Relaxed point defects in ScZrP2 (I41/amd)

Each is one defect in a periodic cell, named by the atoms that it adds and removes. Nearby atoms may have rearranged, and its site needn't be the most stable one. Unless it was free, the lattice is the bulk crystal's, which may come from another functional.

One interstitial H atom (HP4Sc2Zr2), relaxed in r2SCAN with the lattice free:
9
Lattice="5.3236 5.3355 0.0846 -10.6473 -5.3355 -0.0846 -18.6327 -18.5891 5.0534" pbc="T T T"
Zr -7.973 -2.899 0.033
H -6.979 -4.082 1.245
Zr -13.297 -10.6 2.373
P -15.979 -10.759 2.525
Sc -10.76 -8.084 2.493
P -8.132 -7.93 2.614
P -21.441 -18.822 4.93
P -18.641 -15.993 5.02
Sc -13.421 -13.333 5.136
